Relaxed point defects in Li2MoO4 (R-3)

Each is one defect in a periodic cell, named by the atoms that it adds and removes. Nearby atoms may have rearranged, and its site needn't be the most stable one. Unless it was free, the lattice is the bulk crystal's, which may come from another functional.

One interstitial H atom (HLi24Mo12O48, atomic moments summing to 0.9 μB), loosely relaxed in r2SCAN:
85
Lattice="7.1546 -4.1307 6.3595 -7.1546 -4.1307 6.3595 0 -8.2615 -6.3595" pbc="T T T"
O -2.207 -9.619 -3.965
O 2.281 -9.5 -3.973
O -0.16 -5.659 -3.951
Li -1.655 -10.643 -2.396
Li 2.915 -8.537 -2.402
Li -1.271 -5.627 -2.384
Li 1.221 -10.884 -0.768
Li -2.841 -8.019 -0.779
Li 1.659 -5.902 -0.76
O -2.168 -9.822 -0.671
O 2.441 -9.373 -0.665
O -0.271 -5.606 -0.671
Li -4.288 -12.622 0.831
O -2.361 -12.324 0.798
O 0.059 -10.861 0.787
Mo -1.702 -10.691 0.802
Li 5.945 -9.748 0.808
Mo 2.939 -8.513 0.795
O 4.686 -8.272 0.782
O -2.267 -7.04 0.798
O 2.194 -6.911 0.813
Mo -1.254 -5.591 0.798
O -2.331 -4.196 0.784
Li -1.699 -2.362 0.821
O 4.691 -11.28 0.933
O -4.888 -10.791 0.946
O 0.251 -2.675 0.929
H -4.647 -8.302 1.004
O -4.751 -8.304 2.006
Li 1.19 -10.915 2.346
O -2.143 -9.815 2.279
O 2.444 -9.384 2.261
O -0.256 -5.587 2.264
O 2.457 -12.38 2.428
Mo 4.206 -12.148 2.4
Li -2.836 -7.99 2.384
Li 1.696 -5.897 2.378
O 2.326 -4.073 2.4
Mo 1.254 -2.67 2.392
O -0.267 -13.899 2.501
Mo -5.566 -10.053 2.486
O 4.995 -5.687 2.511
O -4.727 -5.206 2.51
O 4.703 -11.299 3.872
O -4.947 -10.897 3.925
O 0.27 -2.652 3.862
Mo -1.237 -13.881 3.979
O -2.306 -12.481 3.969
Li -1.723 -10.646 3.995
Li 2.89 -8.52 3.973
O 4.785 -8.164 3.974
Mo 5.484 -6.546 3.976
Li -1.2 -5.6 4
Mo -4.221 -4.365 3.984
O -2.471 -4.145 3.97
O 0.263 -10.938 4.099
O -2.439 -7.147 4.104
O 2.177 -6.692 4.114
O -0.234 -13.857 5.44
O 4.99 -5.681 5.442
O -4.719 -5.241 5.44
O 2.248 -9.43 5.546
O -4.698 -8.249 5.529
Li 1.724 -14.183 5.612
Mo 1.239 -10.872 5.569
O -2.207 -9.622 5.561
Mo -2.948 -8.019 5.564
Li -5.964 -6.779 5.559
Mo 1.67 -5.835 5.582
O -0.089 -5.683 5.576
O 2.347 -4.208 5.591
Li 4.251 -3.847 5.559
O 2.341 -12.274 5.712
O 0.249 -10.821 7.02
O -2.459 -7.18 7.039
O 2.161 -6.692 7.049
Li -1.687 -10.628 7.137
Li 2.892 -8.483 7.142
Li -1.253 -5.646 7.14
Li 1.241 -10.877 8.765
Li -2.898 -8.018 8.781
Li 1.653 -5.887 8.782
O 0.09 -10.861 10.327
O -2.263 -7.059 10.353
O 2.203 -6.888 10.355

One interstitial H atom (HLi48Mo24O96, charge +1), loosely relaxed in r2SCAN:
169
Lattice="-7.1546 12.3922 0 7.1546 12.3922 0 0 8.2615 -12.7191" pbc="T T T"
O 0.233 13.989 -12.039
O 4.826 16.457 -11.954
O -2.453 17.62 -12.046
O 2.156 18.105 -12.043
Li -1.227 19.124 -11.953
O -2.363 20.711 -11.951
Li -1.233 10.894 -11.935
O -2.463 12.373 -11.934
Li -1.724 14.164 -11.949
Li 2.898 16.325 -11.95
Li 5.454 18.292 -11.921
Li -4.223 20.228 -11.93
O 0.064 22.204 -11.922
Mo -1.693 22.338 -11.933
Mo 2.939 24.543 -11.932
O -2.267 25.999 -11.925
O 2.209 26.151 -11.924
Mo -1.254 27.454 -11.936
O 4.723 21.755 -11.792
O -5.079 22.095 -11.787
O 0.251 30.365 -11.792
H 2.467 12.456 -11.705
O 2.405 12.352 -10.666
O -2.247 23.19 -10.47
O 2.43 23.673 -10.476
O -0.253 27.46 -10.475
Mo 1.674 10.628 -10.374
O -0.056 10.828 -10.324
Li 1.181 14.022 -10.291
O -4.83 16.587 -10.316
Li -2.895 16.767 -10.309
Mo -5.907 17.979 -10.328
Li 1.647 18.911 -10.309
O 4.945 19.28 -10.341
O -4.893 19.433 -10.328
O 2.464 20.672 -10.323
Mo 4.212 20.885 -10.332
Li 1.196 22.131 -10.35
Li -2.732 25.071 -10.327
Li 1.701 27.147 -10.349
O -2.171 14.961 -10.208
O 2.437 15.447 -10.237
O -0.278 19.166 -10.22
O 2.184 9.861 -8.901
O -6.888 17.99 -8.861
O 4.726 21.728 -8.865
O -2.381 12.467 -8.769
O 0.071 13.899 -8.757
Mo 2.945 16.289 -8.758
O 4.691 16.506 -8.767
Li 5.499 18.273 -8.77
Mo -1.263 19.188 -8.752
Li -4.245 20.361 -8.767
O -2.335 20.59 -8.768
Li -1.28 10.881 -8.737
Mo -1.692 14.087 -8.749
O -2.288 17.75 -8.741
O 2.208 17.891 -8.745
Li -1.694 22.409 -8.725
Li 2.869 24.499 -8.736
Li -1.178 27.453 -8.727
O 0.25 22.114 -8.622
O -2.397 25.89 -8.621
O 2.183 26.351 -8.611
O 2.456 12.415 -7.252
O -2.178 14.956 -7.287
O 2.441 15.41 -7.304
O -0.263 19.188 -7.291
Mo 4.208 12.64 -7.167
Li 1.184 13.884 -7.173
Li -2.893 16.808 -7.165
Li 1.693 18.887 -7.168
Mo 1.254 22.116 -7.158
O -2.22 23.423 -7.162
O 2.276 23.557 -7.164
Li 1.63 10.677 -7.09
O -0.279 10.908 -7.054
Mo -5.474 14.822 -7.146
O -4.793 16.447 -7.127
Li -5.925 18.026 -7.128
O 2.323 20.716 -7.145
Li 4.258 20.885 -7.129
O -0.079 27.378 -7.147
O 4.996 19.086 -7.041
O -4.744 19.575 -7.044
O 4.687 13.482 -5.692
O -4.992 13.959 -5.68
O 0.268 22.133 -5.691
O 0.075 5.658 -5.564
O -2.283 9.489 -5.569
O 2.199 9.632 -5.569
Mo -1.263 10.928 -5.578
Li -4.269 12.153 -5.605
O -2.331 12.328 -5.589
Li 5.904 15.013 -5.593
Li 2.884 16.235 -5.555
O 4.786 16.6 -5.582
Mo 5.47 18.223 -5.573
Li -1.203 19.17 -5.55
Mo -4.229 20.413 -5.574
O -2.483 20.629 -5.59
Li -1.656 22.395 -5.594
Li -1.7 14.158 -5.544
O 0.253 13.853 -5.438
O -2.466 17.636 -5.419
O 2.182 18.081 -5.436
O -2.176 6.703 -4.108
O 2.422 7.157 -4.108
O -0.261 10.931 -4.116
Li 1.204 5.609 -4.01
Li -2.897 8.548 -3.996
Li 1.692 10.627 -3.989
O 2.325 12.453 -3.975
Mo 1.255 13.853 -3.973
Li -5.509 14.767 -3.959
O -2.207 15.164 -3.972
O 2.278 15.292 -3.98
Mo -2.947 16.766 -3.954
Mo 1.679 18.95 -3.974
O -0.081 19.115 -3.982
O 2.359 20.574 -3.963
Li 1.231 22.158 -3.96
O -4.728 11.306 -3.875
Li 4.26 12.63 -3.947
O 6.873 15.047 -3.857
O -4.695 16.537 -3.89
O -2.167 23.219 -3.868
O 0.271 13.868 -2.502
O -2.426 17.608 -2.485
O 2.159 18.088 -2.506
Li -1.721 5.899 -2.376
Li 2.884 8.006 -2.397
Li -1.197 10.91 -2.377
Mo -4.222 12.142 -2.407
O -2.477 12.365 -2.411
O 4.884 13.622 -2.379
O -4.956 13.753 -2.391
Li -1.654 14.125 -2.419
Mo 5.899 15.065 -2.384
Li 2.882 16.287 -2.418
O 4.825 16.459 -2.401
Li -1.235 19.155 -2.42
O -2.372 20.733 -2.407
O 0.069 22.189 -2.396
Mo -1.688 22.358 -2.4
O -2.45 9.382 -2.258
O 2.175 9.832 -2.254
O 0.278 5.552 -2.232
O -4.727 11.262 -0.951
O -0.243 2.695 -0.916
O 4.97 10.836 -0.936
Li -5.484 14.764 -0.872
Mo 1.233 5.64 -0.76
O -2.203 6.909 -0.808
O 2.241 7.072 -0.814
Mo -2.951 8.512 -0.799
Mo 1.678 10.704 -0.793
O -0.081 10.864 -0.801
O 2.358 12.328 -0.783
Li 4.26 12.677 -0.812
Li 1.235 13.91 -0.774
Li -2.824 16.766 -0.783
Li 1.654 18.902 -0.777
O 2.46 20.669 -0.786
Li 1.18 22.119 -0.822
O -2.2 14.932 -0.676
O 2.432 15.44 -0.681
O -0.273 19.178 -0.684
O -4.814 16.619 -0.494

One interstitial H atom (HLi48Mo24O96, charge -1), loosely relaxed in r2SCAN:
169
Lattice="-7.1546 12.3922 0 7.1546 12.3922 0 0 8.2615 -12.7191" pbc="T T T"
O -2.41 17.617 -12.054
O 0.27 13.861 -12.044
Li -1.656 14.145 -11.951
O 2.157 18.103 -12.022
Li -4.301 20.413 -11.968
O -2.363 20.735 -11.966
Li -1.172 10.916 -11.895
O -2.458 12.37 -11.933
Li 2.89 16.296 -11.929
O 4.816 16.457 -11.909
Li 5.551 18.278 -11.871
Li -1.232 19.156 -11.94
O 0.067 22.204 -11.923
Mo -1.694 22.362 -11.932
Mo 2.946 24.544 -11.923
O -2.286 26.02 -11.927
O 2.215 26.148 -11.921
Mo -1.253 27.459 -11.916
O 4.728 21.779 -11.786
O -4.907 22.287 -11.83
O 0.252 30.295 -11.751
O -4.817 16.563 -10.51
O -5.173 19.641 -10.545
O -2.195 23.207 -10.455
O 2.43 23.682 -10.456
O -0.273 27.381 -10.448
Mo 1.724 10.677 -10.327
O -0.04 10.836 -10.334
O 2.374 12.318 -10.284
Li 1.227 13.885 -10.304
Li -2.939 16.777 -10.292
Li 1.684 18.937 -10.295
O 4.904 19.294 -10.34
O 2.466 20.715 -10.303
Mo 4.217 20.914 -10.324
Li 1.171 22.151 -10.344
Li -2.879 25.075 -10.346
Li 1.699 27.185 -10.347
O -2.169 14.955 -10.221
O 2.392 15.44 -10.212
Mo -5.844 18.003 -10.246
O -0.226 19.222 -10.237
O 2.217 9.812 -8.87
O -6.988 17.887 -8.881
O 4.748 21.745 -8.855
Li -1.211 10.889 -8.778
O -2.359 12.468 -8.762
Mo -1.693 14.102 -8.75
O 4.646 16.484 -8.752
H -4.605 18.2 -8.839
Li 5.482 18.248 -8.796
Mo -1.19 19.159 -8.752
Li -4.372 20.176 -8.845
O -2.385 20.451 -8.776
O 0.069 13.939 -8.739
Mo 2.903 16.277 -8.741
O -2.044 17.623 -8.74
O 2.188 17.895 -8.732
Li -1.793 22.327 -8.717
Li 2.888 24.506 -8.733
Li -1.196 27.445 -8.718
O 0.207 22.084 -8.6
O -2.44 25.894 -8.596
O 2.193 26.355 -8.597
O -2.195 14.964 -7.285
O 2.407 15.414 -7.271
Li -5.819 18.046 -7.312
O -0.207 19.256 -7.272
Li 1.186 13.864 -7.167
Li -2.934 16.832 -7.211
Li 1.724 18.909 -7.159
Mo 1.234 22.105 -7.153
O -2.206 23.409 -7.151
O 2.23 23.564 -7.18
Li 1.676 10.627 -7.131
O 2.468 12.411 -7.13
Mo 4.217 12.626 -7.139
Mo -5.493 14.776 -7.11
O 4.986 19.084 -7.057
O 2.345 20.736 -7.147
Li 4.28 20.894 -7.133
O -0.097 27.329 -7.136
O -0.258 10.917 -7.035
O -4.801 16.38 -7.005
O -4.826 19.696 -6.923
O 4.721 13.465 -5.665
O 0.277 22.116 -5.666
O 0.094 5.665 -5.61
O -2.267 9.493 -5.568
Mo -1.252 10.939 -5.573
Li -4.269 12.117 -5.608
O -2.33 12.332 -5.601
O -5.031 13.889 -5.649
Li -1.706 14.167 -5.554
Li 5.907 15.007 -5.585
Li 2.901 16.246 -5.55
O 4.802 16.597 -5.589
Mo 5.496 18.221 -5.599
Li -1.203 19.204 -5.557
O -2.475 20.658 -5.561
Li -1.652 22.405 -5.568
O 2.224 9.725 -5.491
Mo -4.232 20.493 -5.492
O 0.254 13.865 -5.421
O -2.446 17.651 -5.442
O 2.183 18.083 -5.423
O -2.144 6.706 -4.132
O -0.262 10.959 -4.1
Li 1.205 5.641 -4.019
O 2.419 7.205 -4.044
Li -2.871 8.543 -3.994
Mo 1.255 13.884 -3.957
Li -5.506 14.787 -3.954
O -2.202 15.172 -3.986
O 2.27 15.329 -3.968
Mo -2.94 16.78 -3.98
Mo 1.681 18.956 -3.964
O -0.077 19.132 -3.975
O 2.378 20.574 -3.964
Li 1.685 10.674 -3.942
O -4.722 11.295 -3.884
O 2.331 12.489 -3.928
Li 4.271 12.628 -3.931
O 6.872 15.052 -3.855
O -4.687 16.557 -3.947
Li 1.245 22.151 -3.926
O -2.136 23.23 -3.83
O 0.27 13.9 -2.489
O -2.423 17.621 -2.511
O 2.155 18.098 -2.492
Li -1.688 5.912 -2.385
Li -1.197 10.93 -2.363
Mo -4.218 12.155 -2.421
O -2.468 12.388 -2.429
O 4.871 13.631 -2.371
O -4.966 13.759 -2.399
Li -1.663 14.156 -2.413
Mo 5.894 15.072 -2.384
Li 2.889 16.305 -2.398
O 4.825 16.474 -2.397
Li -1.23 19.155 -2.399
O -2.351 20.743 -2.376
O 0.095 22.198 -2.355
Mo -1.661 22.367 -2.358
O 0.264 5.605 -2.261
Li 2.904 8 -2.329
O -2.399 9.373 -2.265
O 2.19 9.845 -2.229
O -4.707 11.28 -0.971
O -0.251 2.683 -0.928
O 4.981 10.843 -0.904
Mo 1.257 5.608 -0.792
O -2.187 6.898 -0.804
O 2.265 7.06 -0.777
Mo -2.918 8.51 -0.802
Mo 1.686 10.711 -0.766
O -0.072 10.881 -0.79
O 2.369 12.335 -0.757
Li 4.276 12.685 -0.792
Li 1.235 13.915 -0.755
Li -5.446 14.781 -0.831
O -4.817 16.61 -0.793
Li -2.88 16.781 -0.773
Li 1.659 18.934 -0.753
O 2.495 20.683 -0.838
O -2.159 14.974 -0.68
O 2.435 15.439 -0.676
O -0.271 19.17 -0.671
Li 1.181 22.127 -0.703
